Relaxed structures from a DFT study of interstitial H near the interface of HfO2/SiO2 on Si0.75Ge0.25(001) strained to Si

They can include metastable forms and reference structures, such as a clean host or a free molecule. Learned potentials proposed many of the starting structures, and made any amorphous part.

A periodic cell (Ge22H5Hf33O130Si100, net moment 1 μB), relaxed in r2SCAN:
290
Lattice="10.8885 0 0 0 10.8885 0 1.0626 -0.3853 38.1647" pbc="T T T"
O 2.845 2.766 0.081
O 8.313 8.136 0.129
Si 4.051 3.863 0.225
Si 9.479 9.271 0.203
Si 1.596 1.749 0.33
Si 2.002 7.058 0.296
Si 4.073 9.39 0.284
Si 7.207 6.981 0.404
Si 7.506 1.802 0.49
Si 9.146 3.572 0.489
Ge 2.829 0.057 1.544
Si 0.246 8.137 1.502
Si 8.518 0.051 1.639
Si 5.679 2.774 1.61
Si 3.072 5.506 1.642
Ge 5.591 8.181 1.634
Ge 8.306 5.39 1.736
Ge 0.07 2.754 1.769
Si 4.297 1.376 2.941
Ge 1.56 4.211 3.002
Si 9.81 6.79 2.965
Si 1.522 9.521 2.972
Ge 7.023 9.614 2.974
Si 6.917 4.092 3.136
Si 4.337 6.806 3.113
Si 9.769 1.293 3.179
Si 5.615 0.043 4.377
Ge 2.936 2.736 4.362
Si 8.347 2.715 4.429
Si 0.203 5.508 4.438
Si 2.913 8.2 4.373
Ge 8.405 8.16 4.352
Si 5.653 5.473 4.517
Si 0.262 10.841 4.473
Si 1.593 1.364 5.807
Si 6.977 1.37 5.757
Si 4.261 4.106 5.79
Si 9.735 4.096 5.783
Si 7.043 6.83 5.828
Si 1.567 6.855 5.759
Si 4.287 9.549 5.772
Si 9.744 9.519 5.78
Ge 8.357 0.005 7.139
Si 2.97 0.041 7.176
Si 0.211 2.728 7.157
Ge 5.614 2.718 7.152
Ge 2.906 5.482 7.165
Si 8.411 5.472 7.177
Ge 11.072 8.148 7.178
Si 5.658 8.196 7.169
Si 9.74 1.37 8.53
Si 1.542 4.099 8.546
Si 4.314 6.823 8.548
Si 4.299 1.371 8.598
Ge 7.001 4.12 8.551
Si 9.725 6.798 8.607
Si 7.008 9.54 8.564
Ge 1.57 9.567 8.553
Si 11.036 0.003 9.922
Si 2.943 2.792 9.904
Si 5.628 5.472 9.949
Si 8.361 8.191 9.943
Si 5.698 0.029 9.951
Ge 8.366 2.698 9.957
Si 11.096 5.437 9.952
Ge 2.962 8.173 9.969
Si 1.552 1.396 11.146
Si 9.707 4.106 11.3
Si 1.562 6.792 11.331
Si 6.981 6.842 11.283
Si 4.367 9.566 11.303
Si 7.025 1.338 11.415
Si 4.3 4.114 11.358
Si 9.696 9.541 11.363
Ge 2.938 0.105 12.539
Ge 11.063 2.654 12.574
Si 5.662 2.732 12.748
Si 2.971 5.525 12.723
Ge 8.331 5.489 12.682
Si 11.093 8.17 12.683
Si 8.354 -0.035 12.84
Ge 5.68 8.193 12.756
Ge 1.56 4.064 13.92
Si 1.625 9.578 13.864
Si 4.301 1.338 14.073
Si 9.793 1.316 14.108
Si 6.951 4.14 14.129
Si 9.733 6.852 14.081
Si 4.213 6.937 14.192
Ge 7.023 9.518 14.37
Si 10.895 5.211 15.241
Si 2.673 2.497 15.252
Si 8.654 2.998 15.29
Si 3.223 8.793 15.373
Si 5.04 10.426 15.411
Si 5.82 5.777 15.463
Si 8.248 7.831 15.641
O 1.702 1.279 15.751
O 9.78 4.106 15.796
O 7.057 6.748 15.913
Si 11.079 0.741 16.039
H 0.764 5.822 16.354
O 8.049 2.255 16.619
O 3.074 3.318 16.598
O 11.229 10.127 16.665
H 5.282 -0.03 16.818
O 5.116 5.388 16.881
O 2.51 8.594 16.868
H 10.528 1.558 17.141
O 8.907 8.075 17.133
Si 1.298 9.307 17.698
Si 2.574 3.387 18.134
O 6.412 3.52 18.15
Si 7.812 2.707 18.154
O 1.038 3.958 18.221
O 10 5.889 18.165
Si 5.279 4.659 18.305
Si 9.784 7.481 18.372
O 11.234 8.203 18.403
O 9.19 3.449 18.632
O 2.665 1.904 18.751
O 3.783 4.248 18.819
Si 10.47 4.464 18.8
O 1.952 10.261 18.832
O 7.469 1.442 19.078
O 5.918 5.603 19.46
Si 2.057 0.749 19.687
O 9.001 7.73 19.799
O 11.441 1.259 20.053
O 6.659 10.05 20.137
Si 7.522 0.529 20.398
O 10.703 4.699 20.372
O 9.115 0.238 20.613
O 2.921 0.558 21.033
Si 6.376 5.186 20.963
Si 10.378 1.018 21.221
O 7.821 4.524 21.225
Si 9.191 7.981 21.394
Hf 5.993 8.785 21.471
O 5.276 4.148 21.59
O 6.379 6.651 21.681
O 7.052 1.21 21.779
O 3.242 5.745 21.823
O 10.362 8.942 21.753
Hf 9.703 4.449 21.989
O 4.141 8.217 22.044
O 10.02 2.403 22.062
O 9.315 6.567 22.243
O 7.851 8.562 22.22
O 2.844 3.128 22.321
Si 3.881 4.352 22.348
O 1.542 7.683 22.313
O 11.039 0.268 22.5
Si 3.006 7.171 22.531
O 5.387 10.264 22.73
Hf 3.139 1.021 22.945
O 11.282 4.8 23.301
Hf 0.688 9.222 23.289
O 2.579 9.942 23.447
Hf 7.574 6.625 23.499
Hf 6.572 0.842 23.677
O 4.894 1.944 23.735
O 1.583 1.801 23.892
O 3.833 4.585 24.006
O 6.462 4.994 23.978
Hf 10.428 1.527 24.12
O 8.851 4.851 24.111
O 8.399 1.968 24.156
O 3.34 7.193 24.206
O 5.873 7.603 24.206
Hf 1.838 3.816 24.33
Hf 4.434 9.182 24.284
O 11.456 7.815 24.822
Hf 10.423 6.019 24.892
O 8.726 7.441 24.948
O 10.63 10.588 24.895
O 6.216 10.14 25.041
Hf 5.031 5.908 25.143
O 3.709 0.323 25.214
Hf 7.494 3.592 25.171
O 10.992 3.061 25.416
O 1.374 5.467 25.622
O 6.573 1.66 25.695
Hf 4.534 2.184 25.874
O 2.709 2.997 26.055
O 5.579 3.997 26.089
Hf 2.15 7.303 26.169
O 3.709 8.76 26.186
O 6.695 6.257 26.48
O 3.753 6.009 26.667
O 8.597 9.755 26.679
O 9.785 5.981 26.767
Hf 6.813 -0.257 26.907
Hf 8.293 7.572 26.942
Hf 10.516 10.405 26.949
O 1.45 0.761 27.007
O 1.275 9.106 27.027
O 7.989 3.742 27.062
Hf 3.014 10.46 27.062
O 9.918 1.438 27.188
Hf 0.933 2.701 27.314
O 4.685 0.878 27.507
O 6.486 8.805 27.711
Hf 6.504 4.902 28.05
O 1.937 6.888 28.229
O 9.968 7.931 28.177
O 7.259 1.12 28.342
O 10.383 3.898 28.358
Hf 8.87 2.48 28.534
O 2.235 3.776 28.476
O 4.898 3.657 28.614
Hf 3.374 5.457 28.652
O 8.018 6.158 28.706
Hf 9.95 5.84 28.908
O 5.219 6.376 29.004
O 2.766 9.706 29.024
O 10.614 10.319 29.032
Hf 0.828 8.497 29.136
Hf 5.592 1.865 29.36
O 0.917 1.853 29.504
Hf 5.759 8.317 29.544
O 7.293 3.454 29.559
O 5.404 10.473 29.817
O 3.722 1.493 30.051
O 11.062 6.923 30.271
O 9.27 1.864 30.428
Hf 2.35 2.955 30.357
O 2.897 5.098 30.537
O 7.376 8.193 30.521
Hf 10.893 0.475 30.742
Hf 3.6 10.348 30.677
O 9.532 4.651 30.891
O 4.397 8.456 31.044
O 0.914 9.347 31.044
O 5.845 2.489 31.393
Hf 7.922 3.228 31.55
O 1.941 0.842 31.757
O 1.048 3.672 31.81
Si 10.569 4.488 32.111
Si 7.703 8.39 32.091
O 3.496 3.366 32.226
O 7.066 4.914 32.225
Hf 11.157 7.854 32.299
O 9.874 0.079 32.434
O 2.385 7.197 32.416
O 9.164 7.829 32.358
O 7.455 9.938 32.465
Hf 2.506 5.169 32.615
Si 4.826 2.586 32.669
O 7.799 1.691 32.785
O 11.226 5.798 32.778
O 6.492 7.576 32.906
O 3.204 9.822 32.856
O 4.255 1.102 33.039
Si 8.4 0.231 33.077
Si 2.742 0.461 33.146
O 4.716 5.928 33.093
Hf 4.046 7.936 33.115
O 9.746 3.572 33.209
Si 6.366 5.923 33.24
O 5.434 3.306 34.002
O 11.19 8.708 34.089
O 1.917 0.768 34.463
O 2.431 5.175 34.577
O 8.254 0.047 34.701
O 7.177 5.824 34.654
Si 9.969 3.42 34.871
O 3.408 7.588 34.972
O 11.498 2.872 35.207
O 8.778 2.49 35.411
O 9.629 4.899 35.414
O 9.251 7.455 35.394
O 3.479 2.53 35.479
Si 5.106 2.784 35.529
Si 10.75 8.123 35.52
Si 1.947 1.95 35.583
Si 8.48 6.046 35.611
Si 2.431 6.427 35.599
Si 7.796 1.223 35.711
O 6.184 1.55 35.663
O 11.812 6.958 35.879
O 5.442 3.779 36.781
O 10.811 9.197 36.769
O 1.852 1.262 37.047
O 2.841 5.854 37.068
O 7.867 5.971 37.114
O 8.12 0.759 37.215
H 5.789 9.577 37.242
H 10.709 3.622 37.336
O 4.021 7.906 37.972

A periodic cell (Ge22H5Hf33O130Si100, charge -1), relaxed in r2SCAN:
290
Lattice="10.8885 0 0 0 10.8885 0 1.0626 -0.3853 38.1647" pbc="T T T"
O 2.825 2.76 0.069
O 8.292 8.128 0.114
Si 4.032 3.855 0.236
Si 9.457 9.263 0.213
Si 1.579 1.743 0.338
Si 1.976 7.051 0.309
Si 4.043 9.382 0.286
Si 7.187 6.975 0.408
Si 7.482 1.794 0.502
Si 9.12 3.564 0.495
Si 0.22 8.129 1.512
Ge 2.805 0.049 1.551
Si 8.49 0.04 1.647
Si 5.654 2.764 1.62
Si 3.048 5.498 1.65
Ge 5.563 8.172 1.629
Ge 8.281 5.384 1.741
Ge 10.936 2.748 1.769
Si 4.269 1.368 2.95
Ge 1.533 4.204 3.008
Si 9.782 6.783 2.975
Si 1.495 9.516 2.981
Ge 6.989 9.602 2.978
Si 6.893 4.086 3.143
Si 4.313 6.801 3.118
Si 9.744 1.288 3.182
Si 5.584 0.031 4.383
Ge 2.905 2.727 4.369
Si 8.321 2.706 4.436
Si 0.175 5.5 4.445
Ge 8.369 8.149 4.359
Si 2.887 8.194 4.379
Si 5.626 5.466 4.523
Si 0.23 10.837 4.48
Si 1.56 1.36 5.817
Si 6.948 1.359 5.758
Si 4.232 4.099 5.793
Si 9.706 4.09 5.793
Si 7.013 6.82 5.842
Si 1.536 6.851 5.764
Si 4.254 9.542 5.785
Si 9.704 9.516 5.778
Ge 8.322 -0.003 7.148
Ge 5.584 2.706 7.149
Si 2.929 0.034 7.185
Si 11.068 2.726 7.173
Ge 2.878 5.477 7.165
Si 8.379 5.458 7.192
Ge 11.026 8.144 7.172
Si 5.629 8.19 7.182
Si 9.701 1.365 8.54
Si 4.269 1.361 8.597
Si 1.517 4.103 8.557
Ge 6.967 4.097 8.56
Si 4.282 6.812 8.554
Si 9.688 6.8 8.613
Si 6.979 9.534 8.582
Ge 1.512 9.563 8.552
Si 10.985 -0.001 9.936
Si 2.925 2.789 9.906
Si 5.612 5.467 9.948
Ge 2.919 8.179 9.947
Si 5.645 0.011 9.957
Ge 8.324 2.675 9.98
Si 11.068 5.449 9.955
Si 8.316 8.17 9.967
Si 1.522 1.398 11.136
Si 9.671 4.121 11.288
Si 1.541 6.803 11.335
Si 6.886 6.871 11.309
Si 4.351 9.501 11.294
Si 6.969 1.306 11.438
Si 4.286 4.114 11.36
Si 9.639 9.539 11.393
Ge 2.939 0.088 12.477
Ge 11.054 2.69 12.553
Ge 8.288 5.506 12.66
Si 2.98 5.551 12.715
Si 11.078 8.186 12.688
Si 5.639 2.732 12.77
Ge 5.787 8.363 12.824
Si 8.301 -0.038 12.883
Ge 1.567 4.092 13.899
Si 1.638 9.601 13.882
Si 4.27 1.299 14.055
Si 9.779 1.359 14.062
Si 6.98 4.122 14.147
Si 9.693 6.87 14.062
Si 4.277 6.951 14.118
Ge 7.352 9.975 14.97
Si 2.643 2.491 15.225
Si 10.906 5.256 15.217
Si 0.541 0.189 15.306
Si 8.719 3.021 15.315
Si 3.268 8.744 15.334
Si 5.84 5.793 15.419
Si 5.02 10.423 15.455
Si 8.258 7.869 15.669
O 1.572 1.377 15.777
O 9.813 4.155 15.823
O 7.035 6.812 15.873
H 8.069 0.043 15.972
H 0.774 5.888 16.323
O 3.112 3.276 16.578
O 8.161 2.306 16.677
O 11.189 10.242 16.717
O 2.471 8.63 16.815
H 4.961 0.068 16.856
O 5.167 5.39 16.863
O 8.93 7.993 17.176
Si 1.288 9.356 17.669
Si 2.642 3.365 18.115
Si 7.892 2.738 18.196
O 6.507 3.574 18.197
O 1.113 3.943 18.247
O 10.104 5.883 18.231
Si 5.336 4.681 18.286
Si 9.836 7.468 18.399
O 11.248 8.255 18.42
O 9.277 3.442 18.718
O 2.742 1.9 18.773
O 3.849 4.235 18.796
Si 10.563 4.454 18.839
O 1.985 10.261 18.829
O 7.513 1.471 19.112
O 5.926 5.64 19.468
Si 2.097 0.745 19.673
O 9.044 7.707 19.834
O 0.597 1.274 20.053
O 6.705 10.055 20.148
Si 7.57 0.534 20.407
O 10.796 4.688 20.421
O 9.16 0.234 20.629
O 2.947 0.546 21.037
Si 6.396 5.194 20.955
Si 10.427 1.02 21.218
O 7.848 4.543 21.226
Si 9.217 7.971 21.419
Hf 6.024 8.78 21.461
O 5.303 4.15 21.593
O 6.395 6.647 21.7
O 7.096 1.202 21.798
O 3.264 5.744 21.832
O 10.367 8.949 21.801
Hf 9.731 4.446 21.985
O 10.048 2.396 22.074
O 4.174 8.215 22.072
O 7.866 8.547 22.235
O 2.867 3.126 22.323
Si 3.906 4.349 22.346
O 9.35 6.562 22.28
O 1.569 7.69 22.319
O 11.1 0.276 22.498
Si 3.03 7.17 22.54
O 5.426 10.25 22.734
Hf 3.156 1.019 22.935
O 11.3 4.793 23.318
Hf 0.719 9.226 23.302
Hf 7.59 6.61 23.507
O 2.614 9.942 23.46
Hf 6.597 0.833 23.682
O 4.915 1.93 23.736
O 1.613 1.805 23.907
O 3.857 4.576 24.01
O 6.48 4.979 23.992
Hf 10.455 1.529 24.113
O 8.869 4.842 24.129
O 8.425 1.962 24.172
O 3.357 7.183 24.217
O 5.893 7.587 24.231
Hf 1.862 3.815 24.337
Hf 4.463 9.172 24.285
O 11.477 7.814 24.831
Hf 10.44 6.018 24.893
O 10.65 10.59 24.896
O 8.739 7.435 24.959
O 6.238 10.131 25.05
O 3.733 0.318 25.233
Hf 7.517 3.584 25.181
Hf 5.049 5.897 25.154
O 11.012 3.052 25.424
O 1.389 5.464 25.632
O 6.591 1.652 25.703
Hf 4.551 2.175 25.875
O 2.731 2.997 26.066
O 5.599 3.988 26.106
Hf 2.169 7.299 26.176
O 3.727 8.754 26.193
O 6.71 6.25 26.495
O 3.768 6.001 26.676
O 8.617 9.75 26.687
O 9.802 5.977 26.773
Hf 6.835 -0.26 26.913
Hf 8.309 7.565 26.949
O 1.469 0.756 27.014
O 1.293 9.102 27.035
Hf 10.536 10.403 26.951
O 8.006 3.737 27.076
Hf 3.035 10.455 27.068
O 9.935 1.433 27.2
Hf 0.95 2.696 27.318
O 4.702 0.879 27.519
O 6.499 8.806 27.719
Hf 6.519 4.895 28.06
O 1.956 6.886 28.237
O 9.983 7.925 28.186
O 7.275 1.115 28.353
O 10.4 3.893 28.365
Hf 8.887 2.475 28.543
O 2.247 3.772 28.483
O 4.91 3.66 28.631
Hf 3.39 5.451 28.661
O 8.034 6.15 28.715
Hf 9.966 5.834 28.913
O 5.232 6.375 29.013
O 2.781 9.702 29.034
O 10.628 10.315 29.036
Hf 0.842 8.491 29.143
Hf 5.603 1.862 29.366
O 0.927 1.847 29.51
Hf 5.765 8.315 29.549
O 7.305 3.446 29.567
O 5.417 10.474 29.83
O 3.731 1.491 30.055
O 11.077 6.915 30.276
O 9.284 1.86 30.438
Hf 2.358 2.951 30.363
O 2.904 5.094 30.544
O 7.382 8.186 30.524
Hf 10.903 0.469 30.748
Hf 3.613 10.348 30.687
O 9.539 4.647 30.893
O 4.406 8.455 31.052
O 0.917 9.341 31.051
O 5.85 2.487 31.401
Hf 7.93 3.223 31.559
O 1.948 0.835 31.76
O 1.052 3.666 31.814
Si 10.573 4.483 32.115
Si 7.709 8.38 32.094
O 3.499 3.359 32.231
O 7.068 4.91 32.223
Hf 11.162 7.849 32.308
O 9.88 0.072 32.438
O 2.388 7.193 32.42
O 9.169 7.816 32.355
O 7.463 9.928 32.468
Hf 2.51 5.163 32.623
Si 4.83 2.582 32.676
O 7.802 1.68 32.782
O 11.23 5.792 32.783
O 6.496 7.568 32.908
O 3.208 9.817 32.863
O 4.26 1.094 33.037
Si 8.406 0.223 33.082
O 4.717 5.922 33.093
Hf 4.048 7.93 33.125
Si 2.745 0.456 33.152
O 9.743 3.566 33.208
Si 6.367 5.915 33.242
O 5.434 3.303 34.007
O 11.182 8.708 34.092
O 1.914 0.761 34.462
O 2.435 5.169 34.581
O 8.252 0.041 34.703
O 7.175 5.814 34.653
Si 9.964 3.413 34.876
O 3.408 7.579 34.975
O 11.494 2.865 35.199
O 8.77 2.484 35.403
O 9.625 4.894 35.408
O 9.245 7.448 35.387
O 3.474 2.523 35.47
Si 5.101 2.779 35.537
Si 10.742 8.12 35.526
Si 1.942 1.943 35.587
Si 8.476 6.039 35.617
Si 2.427 6.419 35.607
Si 7.79 1.216 35.716
O 6.177 1.541 35.657
O 11.806 6.951 35.865
O 5.432 3.771 36.786
O 10.802 9.188 36.773
O 1.841 1.254 37.044
O 2.824 5.844 37.074
O 7.857 5.962 37.111
O 8.109 0.755 37.216
H 5.752 9.568 37.238
H 10.669 3.603 37.332
O 3.988 7.901 37.968

A periodic cell (Ge22H5Hf33O130Si100, charge +1), relaxed in r2SCAN:
290
Lattice="10.8885 0 0 0 10.8885 0 1.0626 -0.3853 38.1647" pbc="T T T"
O 2.841 2.767 0.072
O 8.31 8.137 0.125
Si 4.046 3.864 0.229
Si 9.473 9.274 0.211
Si 1.592 1.752 0.327
Si 1.995 7.062 0.303
Si 4.066 9.392 0.283
Si 7.203 6.983 0.406
Si 7.5 1.806 0.493
Si 9.139 3.574 0.489
Ge 2.822 0.059 1.543
Si 0.24 8.14 1.507
Si 8.509 0.053 1.641
Si 5.673 2.775 1.612
Si 3.066 5.507 1.644
Ge 5.584 8.182 1.632
Ge 8.299 5.391 1.737
Ge 0.064 2.755 1.765
Si 4.289 1.376 2.941
Ge 1.553 4.211 2.999
Si 9.804 6.79 2.967
Si 1.516 9.524 2.974
Ge 7.014 9.614 2.973
Si 6.912 4.092 3.138
Si 4.332 6.807 3.113
Si 9.763 1.295 3.177
Si 5.607 0.041 4.376
Ge 2.926 2.736 4.36
Si 8.341 2.713 4.43
Si 0.197 5.506 4.438
Si 2.907 8.2 4.372
Ge 8.397 8.16 4.351
Si 0.253 -0.045 4.473
Si 5.646 5.472 4.517
Si 1.583 1.367 5.806
Si 6.971 1.366 5.756
Si 4.253 4.104 5.787
Si 9.729 4.095 5.782
Si 7.036 6.83 5.827
Si 1.562 6.852 5.758
Si 4.28 9.547 5.771
Si 9.735 9.519 5.777
Ge 8.349 0.001 7.14
Ge 5.605 2.715 7.146
Si 2.96 0.041 7.168
Si 0.203 2.731 7.162
Ge 2.9 5.479 7.164
Si 8.404 5.471 7.173
Ge 11.063 8.145 7.172
Si 5.651 8.193 7.168
Si 9.73 1.367 8.528
Ge 6.992 4.117 8.542
Si 4.31 6.816 8.548
Ge 1.563 9.565 8.543
Si 4.287 1.368 8.589
Si 1.537 4.103 8.552
Si 9.718 6.796 8.602
Si 7.002 9.533 8.566
Si 5.682 0.024 9.938
Si 11.029 -0.003 9.913
Si 2.941 2.789 9.904
Si 5.625 5.464 9.947
Si 8.354 8.179 9.947
Ge 8.349 2.696 9.95
Si 11.088 5.444 9.954
Ge 2.953 8.17 9.957
Si 1.545 1.391 11.136
Si 9.693 4.107 11.288
Si 1.553 6.802 11.332
Si 6.979 6.823 11.293
Si 4.363 9.555 11.291
Si 6.994 1.338 11.4
Si 4.303 4.108 11.36
Si 9.689 9.538 11.357
Ge 2.946 0.098 12.513
Ge 11.047 2.652 12.55
Si 2.967 5.526 12.706
Ge 8.325 5.465 12.7
Si 11.085 8.173 12.69
Si 8.329 -0.031 12.803
Si 5.652 2.724 12.767
Ge 5.673 8.183 12.751
Ge 1.552 4.066 13.892
Si 1.637 9.585 13.889
Si 4.279 1.319 14.079
Si 9.761 1.31 14.073
Si 9.733 6.838 14.088
Si 6.976 4.09 14.171
Si 4.23 6.897 14.188
Ge 7.026 9.514 14.353
Si 2.629 2.489 15.226
Si 10.908 5.2 15.244
Si 0.54 0.171 15.309
Si 8.707 2.96 15.329
Si 3.26 8.758 15.352
Si 5.048 10.409 15.406
Si 5.83 5.746 15.452
Si 8.235 7.819 15.627
O 1.557 1.373 15.779
O 9.812 4.088 15.832
O 7.048 6.738 15.913
H 0.783 5.801 16.362
O 3.074 3.289 16.579
O 8.19 2.187 16.686
O 11.181 10.255 16.743
H 5.275 -0.051 16.819
O 2.477 8.641 16.838
O 5.102 5.389 16.879
O 8.886 8.056 17.133
Si 1.257 9.319 17.668
Si 2.63 3.369 18.117
O 6.576 3.638 18.093
Si 7.893 2.713 18.179
O 9.993 5.872 18.188
O 1.094 3.932 18.287
Si 5.344 4.671 18.29
Si 9.765 7.476 18.365
O 11.212 8.205 18.374
O 2.661 1.865 18.731
O 9.338 3.338 18.706
O 3.877 4.152 18.812
Si 10.526 4.486 18.838
O 1.914 10.22 18.873
O 7.413 1.512 19.131
H 10.983 1.681 19.214
O 5.912 5.623 19.472
Si 2.164 0.689 19.671
O 9.004 7.743 19.802
O 11.412 1.303 20.005
O 6.645 10.069 20.136
Si 7.5 0.542 20.404
O 10.752 4.737 20.406
O 9.129 0.276 20.528
Si 6.387 5.21 20.97
O 2.864 0.559 21.076
O 7.84 4.551 21.205
Si 10.299 1.035 21.292
Si 9.192 8.009 21.393
Hf 5.989 8.801 21.487
O 5.295 4.168 21.605
O 6.396 6.677 21.685
O 7.113 1.184 21.822
O 3.243 5.747 21.825
O 10.356 8.984 21.751
Hf 9.708 4.503 22.008
O 4.136 8.227 22.018
O 10 2.437 22.054
O 9.324 6.6 22.247
O 7.857 8.596 22.221
O 2.872 3.123 22.332
O 1.542 7.691 22.305
Si 3.895 4.361 22.358
O 11.072 0.305 22.475
Si 3.009 7.179 22.525
O 5.373 10.291 22.741
Hf 3.154 1.039 23.024
O 11.292 4.809 23.315
Hf 0.694 9.218 23.296
Hf 7.583 6.66 23.515
O 2.574 9.949 23.453
Hf 6.58 0.846 23.72
O 4.917 1.971 23.758
O 1.582 1.825 23.912
O 3.839 4.606 24.012
O 6.475 5.025 23.972
O 8.861 4.873 24.107
Hf 10.438 1.554 24.186
O 8.416 1.983 24.168
O 3.347 7.214 24.198
O 5.877 7.634 24.197
Hf 4.433 9.196 24.294
Hf 1.852 3.845 24.358
O 11.465 7.824 24.82
Hf 10.426 6.031 24.917
O 10.634 10.599 24.885
O 8.741 7.46 24.96
Hf 5.042 5.928 25.146
O 6.207 10.153 25.06
O 3.7 0.359 25.193
Hf 7.498 3.613 25.174
O 10.998 3.091 25.439
O 1.387 5.485 25.634
O 6.589 1.674 25.713
Hf 4.551 2.207 25.913
O 2.721 3.01 26.067
O 5.588 4.017 26.073
Hf 2.162 7.32 26.182
O 3.714 8.785 26.188
O 6.706 6.266 26.473
O 3.764 6.03 26.666
O 8.594 9.77 26.682
O 9.794 5.99 26.781
Hf 6.804 -0.254 26.938
O 1.446 0.772 26.99
Hf 8.296 7.589 26.962
O 1.277 9.116 27.026
Hf 10.511 10.41 26.963
O 7.998 3.758 27.058
Hf 3.006 10.474 27.074
O 9.914 1.448 27.17
Hf 0.943 2.711 27.35
O 4.695 0.862 27.502
O 6.497 8.799 27.718
Hf 6.514 4.912 28.054
O 1.959 6.911 28.235
O 9.97 7.949 28.184
O 7.267 1.126 28.354
O 10.387 3.908 28.364
Hf 8.875 2.486 28.538
O 2.248 3.791 28.482
O 4.914 3.642 28.579
Hf 3.381 5.471 28.661
O 8.019 6.176 28.707
Hf 9.95 5.846 28.931
O 5.231 6.372 29.005
O 2.76 9.735 29.025
O 10.618 10.337 29.029
Hf 0.83 8.508 29.147
Hf 5.605 1.876 29.377
O 0.93 1.863 29.487
O 7.304 3.47 29.557
Hf 5.766 8.316 29.558
O 5.416 10.477 29.811
O 3.732 1.505 30.044
O 11.074 6.928 30.269
O 9.286 1.882 30.425
Hf 2.357 2.964 30.369
O 2.918 5.1 30.54
O 7.383 8.193 30.528
Hf 3.614 10.36 30.681
Hf 10.9 0.488 30.75
O 9.537 4.673 30.888
O 4.394 8.463 31.037
O 0.903 9.359 31.046
O 5.846 2.511 31.391
Hf 7.93 3.246 31.562
O 1.945 0.859 31.747
O 1.047 3.686 31.802
Si 10.571 4.504 32.112
Si 7.708 8.395 32.1
O 3.494 3.37 32.232
O 7.064 4.928 32.221
Hf 11.161 7.867 32.318
O 9.876 0.092 32.429
O 2.388 7.208 32.416
O 9.169 7.83 32.36
O 7.461 9.944 32.461
Hf 2.512 5.18 32.627
Si 4.829 2.596 32.673
O 7.797 1.696 32.77
O 11.231 5.81 32.781
O 3.2 9.832 32.843
O 6.489 7.586 32.908
O 4.262 1.103 33.018
Si 8.401 0.24 33.077
Si 2.744 0.473 33.142
O 4.713 5.938 33.092
Hf 4.045 7.947 33.129
O 9.739 3.583 33.199
Si 6.364 5.932 33.245
O 5.437 3.314 34.002
O 11.186 8.724 34.096
O 1.916 0.778 34.454
O 2.433 5.184 34.581
O 8.254 0.058 34.697
O 7.175 5.831 34.654
Si 9.966 3.427 34.87
O 3.405 7.595 34.973
O 11.495 2.879 35.193
O 8.771 2.499 35.398
O 9.628 4.909 35.402
O 9.247 7.464 35.39
O 3.478 2.537 35.466
Si 5.105 2.79 35.534
Si 10.744 8.133 35.529
Si 1.945 1.959 35.58
Si 8.479 6.054 35.614
Si 2.426 6.433 35.608
Si 7.794 1.23 35.712
O 6.181 1.554 35.657
O 11.807 6.964 35.871
O 5.44 3.784 36.782
O 10.809 9.204 36.776
O 1.849 1.269 37.04
O 2.833 5.858 37.072
O 7.867 5.972 37.113
O 8.12 0.767 37.212
H 5.781 9.579 37.24
H 10.694 3.621 37.331
O 4.013 7.908 37.97
